Relaxed structures: Immm Sr2PdO3(001) on P4mm PbTiO3(210)

5 cells of Sr2PdO3(001) on 2 of PbTiO3(210), with [010] along [001]; the film is strained by +3.5% and −1.0% in the plane and −0.3% along its normal. The learned potential PET-MAD placed the film on the substrate, for up to three pairs of terminations. DFT then relaxed up to 6 Å on each side of the interface, with the rest of the substrate held and the rest of the film rigid, and the same atoms of each slab alone.

The interface (126 O, 22 Pb, 20 Pd, 40 Sr and 22 Ti atoms), relaxed in r2SCAN+rVV10:
230
Lattice="4.1329 0 0 0 17.4205 0 0 0 57.6" pbc="T T F"
O 2.487 1.316 7.057
O 2.487 10.027 7.057
Pb 0.225 5.2 7.463
Pb 0.225 13.91 7.463
O 0.367 2.899 8.103
O 2.536 7.063 8.067
O 0.367 11.609 8.103
O 2.536 15.773 8.067
Ti 2.187 2.605 8.222
Ti 2.187 11.315 8.222
Pb 3.989 0.124 8.251
Pb 3.989 8.834 8.251
O 2.481 4.507 8.569
O 2.481 13.217 8.569
O 0.429 6.029 9.641
O 0.429 14.739 9.641
Ti 2.269 6.264 9.677
Ti 2.269 14.975 9.677
O 2.516 1.748 9.806
O 2.516 10.458 9.806
O 2.512 7.815 10.711
O 2.512 16.526 10.711
Pb 0.052 3.524 10.79
Pb 0.052 12.235 10.79
Ti 2.203 0.833 11.514
O 2.556 5.167 11.478
Ti 2.203 9.544 11.514
O 2.556 13.878 11.478
O 0.447 0.874 11.558
O 0.447 9.585 11.558
O 2.542 2.613 12.379
Pb 0.016 6.968 12.379
O 2.542 11.323 12.379
Pb 0.016 15.678 12.379
O 2.542 0 13.25
O 0.443 4.355 13.25
Ti 2.231 4.355 13.25
O 2.542 8.71 13.25
O 0.443 13.065 13.25
Ti 2.231 13.065 13.25
Pb 0.016 1.742 14.121
O 2.542 6.097 14.121
Pb 0.016 10.452 14.121
O 2.542 14.807 14.121
O 2.542 3.484 14.992
O 0.443 7.839 14.992
Ti 2.231 7.839 14.992
O 2.542 12.194 14.992
O 0.443 16.549 14.992
Ti 2.231 16.549 14.992
O 2.542 0.871 15.863
Pb 0.016 5.226 15.863
O 2.542 9.581 15.863
Pb 0.016 13.936 15.863
O 0.443 2.613 16.734
Ti 2.231 2.613 16.734
O 2.542 6.968 16.734
O 0.443 11.323 16.734
Ti 2.231 11.323 16.734
O 2.542 15.678 16.734
Pb 0.016 0 17.605
O 2.542 4.355 17.605
Pb 0.016 8.71 17.605
O 2.542 13.065 17.605
O 2.542 1.742 18.476
O 0.443 6.097 18.476
Ti 2.231 6.097 18.476
O 2.542 10.452 18.476
O 0.443 14.807 18.476
Ti 2.231 14.807 18.476
Pb 0.016 3.484 19.347
O 2.542 7.839 19.347
Pb 0.016 12.194 19.347
O 2.542 16.549 19.347
O 0.443 0.871 20.218
Ti 2.231 0.871 20.218
O 2.542 5.226 20.218
O 0.443 9.581 20.218
Ti 2.231 9.581 20.218
O 2.542 13.936 20.218
Pb 0.045 7.011 21.037
O 2.529 2.638 21.107
O 2.531 11.346 21.134
Pb 4.125 15.736 21.146
Ti 2.233 4.325 21.921
O 2.597 8.735 21.876
O 2.554 0.072 21.965
O 0.443 4.384 22.015
Ti 2.235 13.086 21.963
O 0.435 13.082 22.051
O 2.591 6.096 22.724
Pb 0.059 10.347 22.772
O 2.565 14.82 22.767
Pb 0.075 1.492 22.879
O 0.457 7.794 23.53
Ti 2.276 7.789 23.695
O 0.433 16.576 23.707
O 2.45 3.687 23.85
O 2.467 12.318 23.874
Ti 2.268 16.467 23.942
Pb 0.091 5.398 24.274
O 2.419 9.623 24.375
Pb 0.064 13.83 24.387
O 2.442 0.911 24.728
O 2.67 7.022 25.238
Ti 2.143 2.599 25.346
O 2.534 15.456 25.335
Ti 2.178 11.033 25.399
O 0.358 11.303 25.421
O 0.329 2.738 25.481
O 2.31 2.873 27.243
Sr 3.845 7.97 27.249
O 2.291 10.204 27.161
Sr 0.046 1.015 27.443
O 2.211 13.245 27.431
Sr 3.937 15.178 27.482
Sr 0.108 4.586 27.579
O 2.031 6.235 27.555
O 2.076 16.954 27.564
Sr 0.165 11.727 27.768
O 0.124 2.806 29.324
O 0.108 9.716 29.285
Pd 2.18 9.962 29.319
Pd 2.188 2.867 29.379
O 4.119 6.357 29.396
O 0.01 16.805 29.439
Pd 2.054 6.3 29.508
Pd 2.162 13.319 29.466
O 0.089 13.475 29.504
Pd 2.079 16.918 29.524
Sr 0.059 8.089 31.242
Sr 0.062 1.13 31.301
Sr 0.052 4.639 31.304
O 2.148 9.869 31.338
Sr 0.078 11.629 31.32
Sr 0.059 15.133 31.327
O 2.148 2.904 31.386
O 2.139 13.324 31.509
O 2.097 6.376 31.556
O 2.104 16.866 31.568
O 0.061 1.161 33.751
O 0.061 4.645 33.751
O 0.061 8.129 33.751
O 0.061 11.613 33.751
O 0.061 15.097 33.751
Sr 2.128 2.888 33.915
Sr 2.128 6.372 33.915
Sr 2.128 9.856 33.915
Sr 2.128 13.34 33.915
Sr 2.128 16.824 33.915
O 2.124 1.121 35.798
Pd 0.059 1.172 35.791
O 2.124 4.605 35.798
Pd 0.059 4.657 35.791
Pd 0.059 8.141 35.791
O 2.124 8.089 35.798
Pd 0.059 11.625 35.791
O 2.124 11.573 35.798
Pd 0.059 15.109 35.791
O 2.124 15.057 35.798
Sr 2.126 2.889 37.67
Sr 2.126 6.373 37.67
Sr 2.126 9.857 37.67
Sr 2.126 13.341 37.67
Sr 2.126 16.825 37.67
O 0.062 1.162 37.833
O 0.062 4.646 37.833
O 0.062 8.131 37.833
O 0.062 11.615 37.833
O 0.062 15.099 37.833
O 2.128 2.903 40.121
O 2.128 6.387 40.121
O 2.128 9.871 40.121
O 2.128 13.355 40.121
O 2.128 16.839 40.121
Sr 0.062 1.145 40.284
Sr 0.062 4.63 40.284
Sr 0.062 8.114 40.284
Sr 0.062 11.598 40.284
Sr 0.062 15.082 40.284
O 0.057 2.863 42.168
Pd 2.126 2.914 42.16
O 0.057 6.347 42.168
Pd 2.126 6.399 42.16
O 0.057 9.831 42.168
Pd 2.126 9.883 42.16
O 0.057 13.315 42.168
Pd 2.126 13.367 42.16
O 0.057 16.799 42.168
Pd 2.126 16.851 42.16
Sr 0.06 1.147 44.04
Sr 0.06 4.631 44.04
Sr 0.06 8.115 44.04
Sr 0.06 11.599 44.04
Sr 0.06 15.083 44.04
O 2.128 2.905 44.202
O 2.128 6.389 44.202
O 2.128 9.873 44.202
O 2.128 13.357 44.202
O 2.128 16.841 44.202
O 0.066 1.162 46.478
O 0.066 4.646 46.478
O 0.066 8.13 46.478
O 0.066 11.614 46.478
O 0.066 15.098 46.478
Sr 2.123 2.887 46.649
Sr 2.123 6.371 46.649
Sr 2.123 9.855 46.649
Sr 2.123 13.339 46.649
Sr 2.123 16.823 46.649
Pd 0.062 1.171 48.518
Pd 0.062 4.655 48.518
Pd 0.062 8.139 48.518
Pd 0.062 11.623 48.518
Pd 0.062 15.107 48.518
O 2.128 1.125 48.576
O 2.128 4.609 48.576
O 2.128 8.093 48.576
O 2.128 11.577 48.576
O 2.128 15.061 48.576
Sr 2.127 2.889 50.394
Sr 2.127 6.373 50.394
Sr 2.127 9.857 50.394
Sr 2.127 13.341 50.394
Sr 2.127 16.825 50.394
O 0.064 1.17 50.541
O 0.064 4.654 50.541
O 0.064 8.138 50.541
O 0.064 11.622 50.541
O 0.064 15.106 50.541

The strained slab of Immm Sr2PdO3(001) alone (60 O, 20 Pd and 40 Sr atoms), relaxed in r2SCAN+rVV10:
120
Lattice="4.1329 0 0 0 17.4205 0 0 0 38.4" pbc="T T F"
O 2.129 2.885 7.628
O 2.128 6.369 7.628
O 2.129 9.853 7.628
O 2.129 13.337 7.628
O 2.129 16.82 7.628
Sr 0.059 1.129 7.803
Sr 0.066 4.613 7.803
Sr 0.058 8.097 7.803
Sr 0.064 11.581 7.803
Sr 0.064 15.065 7.803
O 0.063 2.859 9.619
O 0.062 6.344 9.619
O 0.062 9.827 9.619
O 0.063 13.311 9.619
O 0.062 16.796 9.619
Pd 2.129 2.884 9.657
Pd 2.128 6.368 9.657
Pd 2.129 9.852 9.657
Pd 2.129 13.336 9.657
Pd 2.129 16.819 9.657
Sr 0.063 1.128 11.536
Sr 0.061 4.612 11.536
Sr 0.062 8.096 11.536
Sr 0.062 11.581 11.536
Sr 0.062 15.065 11.536
O 2.129 2.881 11.707
O 2.129 6.365 11.707
O 2.129 9.849 11.707
O 2.13 13.333 11.707
O 2.129 16.817 11.707
O 0.063 1.141 13.974
O 0.063 4.625 13.974
O 0.063 8.109 13.974
O 0.063 11.593 13.974
O 0.063 15.077 13.974
Sr 2.13 2.867 14.138
Sr 2.13 6.351 14.138
Sr 2.13 9.835 14.138
Sr 2.13 13.319 14.138
Sr 2.13 16.803 14.138
O 2.125 1.101 16.021
Pd 0.06 1.152 16.014
Pd 0.06 4.636 16.014
O 2.125 4.585 16.021
Pd 0.06 8.12 16.014
O 2.125 8.069 16.021
Pd 0.06 11.604 16.014
O 2.125 11.553 16.021
O 2.125 15.037 16.021
Pd 0.06 15.088 16.014
Sr 2.127 2.868 17.893
Sr 2.127 6.353 17.893
Sr 2.127 9.837 17.893
Sr 2.127 13.321 17.893
Sr 2.127 16.805 17.893
O 0.063 1.142 18.055
O 0.063 4.626 18.055
O 0.063 8.11 18.055
O 0.063 11.594 18.055
O 0.063 15.078 18.055
O 2.129 2.883 20.343
O 2.129 6.367 20.343
O 2.129 9.851 20.343
O 2.129 13.335 20.343
O 2.129 16.819 20.343
Sr 0.063 1.125 20.507
Sr 0.063 4.609 20.507
Sr 0.063 8.093 20.507
Sr 0.063 11.577 20.507
Sr 0.063 15.061 20.507
O 0.058 2.842 22.39
Pd 2.127 2.894 22.383
O 0.058 6.327 22.39
Pd 2.127 6.378 22.383
O 0.058 9.811 22.39
Pd 2.127 9.862 22.383
O 0.058 13.295 22.39
Pd 2.127 13.346 22.383
O 0.058 16.779 22.39
Pd 2.127 16.83 22.383
Sr 0.061 1.127 24.262
Sr 0.061 4.611 24.262
Sr 0.061 8.095 24.262
Sr 0.061 11.579 24.262
Sr 0.061 15.063 24.262
O 2.129 2.884 24.425
O 2.129 6.368 24.425
O 2.129 9.852 24.425
O 2.129 13.336 24.425
O 2.129 16.82 24.425
O 0.067 1.141 26.7
O 0.067 4.625 26.7
O 0.067 8.11 26.7
O 0.067 11.594 26.7
O 0.067 15.078 26.7
Sr 2.124 2.866 26.871
Sr 2.124 6.351 26.871
Sr 2.124 9.835 26.871
Sr 2.124 13.319 26.871
Sr 2.124 16.803 26.871
Pd 0.063 1.15 28.741
Pd 0.063 4.635 28.741
Pd 0.063 8.118 28.741
Pd 0.063 11.603 28.741
Pd 0.063 15.087 28.741
O 2.129 1.104 28.798
O 2.129 4.588 28.798
O 2.129 8.072 28.798
O 2.129 11.556 28.798
O 2.129 15.04 28.798
Sr 2.128 2.868 30.617
Sr 2.128 6.352 30.617
Sr 2.128 9.836 30.617
Sr 2.128 13.32 30.617
Sr 2.128 16.805 30.617
O 0.065 1.149 30.764
O 0.065 4.633 30.764
O 0.065 8.117 30.764
O 0.065 11.601 30.764
O 0.065 15.086 30.764

The interface (126 O, 22 Pb, 20 Pd, 40 Sr and 22 Ti atoms), relaxed in r2SCAN+rVV10:
230
Lattice="4.1329 0 0 0 17.4205 0 0 0 57.6" pbc="T T F"
O 0.549 2.516 6.856
O 0.549 11.227 6.856
O 2.388 7.176 7.248
O 2.388 15.886 7.248
Ti 2.258 2.722 7.313
Ti 2.258 11.432 7.313
Pb 0.102 8.415 7.9
Pb 0.102 17.126 7.9
O 2.443 4.346 7.986
O 2.443 13.057 7.986
O 2.506 1.66 8.733
Ti 2.212 6.16 8.692
O 2.506 10.371 8.733
Ti 2.212 14.87 8.692
O 0.398 6.185 8.892
O 0.398 14.896 8.892
Pb 0.036 3.622 9.844
O 2.563 7.834 9.786
Pb 0.036 12.332 9.844
O 2.563 16.544 9.786
O 0.466 0.871 10.549
O 0.466 9.581 10.549
Ti 2.231 0.823 10.589
O 2.557 5.187 10.608
Ti 2.231 9.533 10.589
O 2.557 13.897 10.608
O 2.568 2.607 11.425
Pb 0.001 6.95 11.416
O 2.568 11.318 11.425
Pb 0.001 15.66 11.416
O 2.542 0 12.327
O 0.443 4.355 12.327
Ti 2.231 4.355 12.327
O 2.542 8.71 12.327
O 0.443 13.065 12.327
Ti 2.231 13.065 12.327
Pb 0.016 1.742 13.198
O 2.542 6.097 13.198
Pb 0.016 10.452 13.198
O 2.542 14.807 13.198
O 2.542 3.484 14.069
O 0.443 7.839 14.069
Ti 2.231 7.839 14.069
O 2.542 12.194 14.069
O 0.443 16.549 14.069
Ti 2.231 16.549 14.069
O 2.542 0.871 14.94
Pb 0.016 5.226 14.94
O 2.542 9.581 14.94
Pb 0.016 13.936 14.94
O 0.443 2.613 15.811
Ti 2.231 2.613 15.811
O 2.542 6.968 15.811
O 0.443 11.323 15.811
Ti 2.231 11.323 15.811
O 2.542 15.678 15.811
Pb 0.016 0 16.682
O 2.542 4.355 16.682
Pb 0.016 8.71 16.682
O 2.542 13.065 16.682
O 2.542 1.742 17.553
O 0.443 6.097 17.553
Ti 2.231 6.097 17.553
O 2.542 10.452 17.553
O 0.443 14.807 17.553
Ti 2.231 14.807 17.553
Pb 0.016 3.484 18.424
O 2.542 7.839 18.424
Pb 0.016 12.194 18.424
O 2.542 16.549 18.424
O 0.443 0.871 19.295
Ti 2.231 0.871 19.295
O 2.542 5.226 19.295
O 0.443 9.581 19.295
Ti 2.231 9.581 19.295
O 2.542 13.936 19.295
O 2.535 2.603 20.106
Pb 4.118 6.94 20.235
O 2.54 11.333 20.152
Pb 4.132 15.688 20.194
O 0.421 4.315 20.961
Ti 2.188 4.398 21.021
O 0.449 13.08 20.993
Ti 2.203 13.084 20.988
O 2.534 0.02 21.108
O 2.534 8.761 21.072
Pb 0.074 1.816 21.769
Pb 0.06 10.278 21.766
O 2.469 6.085 21.879
O 2.545 14.803 21.924
O 2.448 3.342 22.624
O 2.525 12.237 22.738
O 0.429 7.835 22.847
Ti 2.261 16.44 22.826
Ti 2.26 7.601 22.948
O 0.452 16.537 22.89
O 2.488 9.48 23.88
O 2.481 0.732 23.974
Pb 3.95 13.831 24.042
Ti 2.164 2.603 24.239
O 0.366 2.489 24.345
Ti 2.166 11.34 24.264
O 0.368 11.087 24.441
O 2.586 15.628 24.577
O 2.465 6.977 24.661
Pb 0.122 5.166 25.104
Pb 0.236 8.773 25.113
Pb 0.181 17.27 25.154
O 2.395 3.895 25.518
O 2.469 12.59 25.52
O 0.173 5.615 27.455
O 0.15 9.089 27.562
Sr 2.287 14.258 27.55
O 0.163 16.08 27.556
O 0.16 2.024 27.697
Sr 2.237 7.326 27.703
Sr 2.296 11.01 27.747
O 0.233 12.628 27.726
Sr 2.209 0.341 27.903
Sr 2.22 3.738 27.862
O 2.229 9.078 29.532
Pd 0.167 5.585 29.571
O 2.234 5.636 29.566
Pd 0.16 9.098 29.598
O 2.283 12.574 29.625
Pd 0.169 16.013 29.604
O 2.236 15.998 29.595
O 2.227 2.033 29.719
Pd 0.161 2.072 29.71
Pd 0.217 12.622 29.698
Sr 2.237 0.306 31.541
Sr 2.236 3.838 31.526
Sr 2.235 7.368 31.474
Sr 2.248 10.839 31.498
Sr 2.253 14.284 31.502
O 0.168 5.589 31.601
O 0.171 9.06 31.649
O 0.165 2.132 31.738
O 0.194 12.559 31.746
O 0.173 16.039 31.658
O 2.241 0.369 33.95
O 2.241 3.853 33.95
O 2.241 7.338 33.95
O 2.241 10.822 33.95
O 2.241 14.306 33.95
Sr 0.175 2.096 34.114
Sr 0.175 5.58 34.114
Sr 0.175 9.064 34.114
Sr 0.175 12.548 34.114
Sr 0.175 16.032 34.114
O 0.17 0.329 35.997
Pd 2.239 0.381 35.99
O 0.17 3.813 35.997
Pd 2.239 3.865 35.99
O 0.17 7.298 35.997
Pd 2.239 7.349 35.99
O 0.17 10.782 35.997
Pd 2.239 10.833 35.99
O 0.17 14.266 35.997
Pd 2.239 14.317 35.99
Sr 0.173 2.097 37.869
Sr 0.173 5.582 37.869
Sr 0.173 9.066 37.869
Sr 0.173 12.55 37.869
Sr 0.173 16.034 37.869
O 2.241 0.371 38.032
O 2.241 3.855 38.032
O 2.241 7.339 38.032
O 2.241 10.823 38.032
O 2.241 14.307 38.032
O 0.175 2.111 40.32
O 0.175 5.596 40.32
O 0.175 9.08 40.32
O 0.175 12.564 40.32
O 0.175 16.048 40.32
Sr 2.241 0.354 40.483
Sr 2.241 3.838 40.483
Sr 2.241 7.322 40.483
Sr 2.241 10.806 40.483
Sr 2.241 14.29 40.483
Pd 0.172 2.123 42.359
O 2.237 2.071 42.367
Pd 0.172 5.607 42.359
O 2.237 5.556 42.367
O 2.237 9.04 42.367
Pd 0.172 9.091 42.359
O 2.237 12.524 42.367
Pd 0.172 12.575 42.359
O 2.237 16.008 42.367
Pd 0.172 16.059 42.359
Sr 2.239 0.355 44.239
Sr 2.239 3.84 44.239
Sr 2.239 7.324 44.239
Sr 2.239 10.808 44.239
Sr 2.239 14.292 44.239
O 0.175 2.113 44.401
O 0.175 5.597 44.401
O 0.175 9.081 44.401
O 0.175 12.565 44.401
O 0.175 16.049 44.401
O 2.246 0.37 46.677
O 2.246 3.854 46.677
O 2.246 7.338 46.677
O 2.246 10.822 46.677
O 2.246 14.307 46.677
Sr 0.169 2.095 46.848
Sr 0.169 5.58 46.848
Sr 0.169 9.064 46.848
Sr 0.169 12.548 46.848
Sr 0.169 16.032 46.848
Pd 2.242 0.379 48.717
Pd 2.242 3.863 48.717
Pd 2.242 7.347 48.717
Pd 2.242 10.832 48.717
Pd 2.242 14.316 48.717
O 0.175 0.333 48.774
O 0.175 3.817 48.774
O 0.175 7.301 48.774
O 0.175 10.785 48.774
O 0.175 14.27 48.774
Sr 0.174 2.097 50.593
Sr 0.174 5.581 50.593
Sr 0.174 9.065 50.593
Sr 0.174 12.549 50.593
Sr 0.174 16.033 50.593
O 2.244 0.378 50.74
O 2.244 3.862 50.74
O 2.244 7.346 50.74
O 2.244 10.83 50.74
O 2.244 14.315 50.74
